Relaxed point defects in YMoN2 (Pnma)

Each is one defect in a periodic cell, named by the atoms that it adds and removes. Nearby atoms may have rearranged, and its site needn't be the most stable one. Unless it was free, the lattice is the bulk crystal's, which may come from another functional.

One interstitial He atom (HeMo8N16Y8), relaxed in r2SCAN with the lattice free:
33
Lattice="0 6.3989 0 5.7504 -9.5984 0.0076 -0.0141 9.5984 -10.604" pbc="T T T"
N 4.334 3.999 -10.524
N 4.334 7.199 -10.524
Mo 3.206 5.599 -9.652
Mo 3.198 8.799 -9.65
Y 0.423 10.399 -9.054
Y 0.423 13.597 -9.054
N 1.915 5.599 -7.971
N 4.77 5.599 -7.958
N 1.908 8.799 -8.032
N 4.784 2.4 -7.908
Y 3.326 0.761 -6.904
Y 3.326 4.038 -6.904
Mo 0.36 5.599 -6.252
Mo 0.289 8.799 -6.261
He 2.559 2.4 -5.991
N 1.454 4.016 -5.385
N 1.454 7.182 -5.385
N 4.229 -0.8 -5.219
N 4.354 2.4 -5.12
Mo 5.394 -2.387 -4.304
Mo 5.394 0.787 -4.304
Y 2.436 2.4 -3.695
Y 2.423 5.599 -3.74
N 3.812 -2.396 -2.632
N 3.812 0.796 -2.632
N 0.945 3.994 -2.647
N 0.945 7.204 -2.647
Y 5.291 -7.199 -1.539
Y 5.297 -3.999 -1.545
Mo 2.502 -2.399 -0.972
Mo 2.502 0.8 -0.972
N 1.379 -0.8 -0.091
N 1.378 2.4 -0.076

One N vacancy (Mo24N47Y24), relaxed in r2SCAN:
95
Lattice="-5.7046 -9.5689 0 0 -19.1378 0 11.4093 9.5689 10.5476" pbc="T T T"
N -1.337 -18.34 0.075
N -1.363 -15.14 0.071
N -1.368 -11.949 0.07
N -1.367 -8.771 0.069
N -1.368 -5.593 0.07
N -1.363 -2.403 0.071
Mo -2.483 -23.124 0.968
Mo -2.473 -19.95 0.982
Mo -2.473 -16.73 0.982
Mo -2.483 -13.556 0.968
Mo -2.483 -10.363 0.971
Mo -2.483 -7.18 0.971
Y 0.45 -15.147 1.549
Y 0.451 -11.96 1.549
Y 0.453 -8.771 1.544
Y 0.451 -5.583 1.549
Y 0.45 -2.396 1.549
Y 0.459 -18.34 1.551
N -0.942 -19.94 2.638
N -0.942 -16.741 2.638
N 1.917 -16.749 2.64
N -0.936 -13.55 2.638
N 1.912 -13.56 2.634
N -0.94 -10.361 2.638
N 1.904 -10.369 2.631
N -0.94 -7.182 2.638
N 1.904 -7.173 2.631
N -0.936 -3.993 2.638
N 1.912 -3.983 2.634
N 1.917 -0.794 2.64
Y 3.295 -15.149 3.719
Y 3.289 -11.967 3.725
Y 3.284 -8.771 3.715
Y 3.289 -5.576 3.725
Y 3.295 -2.394 3.719
Y 3.28 0.797 3.736
Mo 0.35 -19.948 4.295
Mo 0.35 -16.733 4.295
Mo 0.358 -13.557 4.309
Mo 0.354 -10.369 4.306
Mo 0.354 -7.174 4.306
Mo 0.358 -3.986 4.309
N 1.472 -15.149 5.198
N 1.471 -11.96 5.203
N 1.464 -8.771 5.2
N 1.471 -5.583 5.203
N 1.472 -2.394 5.198
N 1.444 -18.34 5.29
N 4.221 -16.743 5.346
N 4.202 -10.391 5.336
N 4.202 -7.152 5.336
N 4.221 -0.8 5.346
N 4.225 -13.554 5.35
N 4.225 -3.989 5.35
Mo 5.336 -15.147 6.244
Mo 5.335 -11.951 6.247
Mo 5.256 -8.771 6.159
Mo 5.335 -5.592 6.247
Mo 5.336 -2.396 6.244
Mo 5.334 0.797 6.246
Y 2.43 -19.968 6.793
Y 2.43 -16.713 6.793
Y 2.405 -13.551 6.824
Y 2.401 -10.37 6.822
Y 2.401 -7.173 6.822
Y 2.405 -3.992 6.824
N 3.709 -18.34 7.912
N 3.798 -15.151 7.911
N 6.649 -15.15 7.913
N 3.793 -11.96 7.916
N 6.648 -11.947 7.915
N 3.857 -8.771 7.897
N 3.793 -5.583 7.916
N 6.648 -5.596 7.915
N 3.798 -2.392 7.911
N 6.649 -2.393 7.913
N 6.642 0.797 7.913
Y 5.279 -16.736 9.004
Y 5.268 -13.557 8.998
Y 5.229 -10.398 9.02
Y 5.229 -7.144 9.02
Y 5.268 -3.986 8.998
Y 5.279 -0.807 9.004
Mo 8.207 -11.958 9.58
Mo 8.274 -8.771 9.635
Mo 8.207 -5.585 9.58
Mo 8.193 -2.393 9.583
Mo 8.202 0.797 9.578
Mo 8.193 3.988 9.583
N 7.096 -10.347 10.435
N 7.096 -7.196 10.435
N 7.086 -16.747 10.478
N 7.085 -13.548 10.474
N 7.085 -3.995 10.474
N 7.086 -0.796 10.478
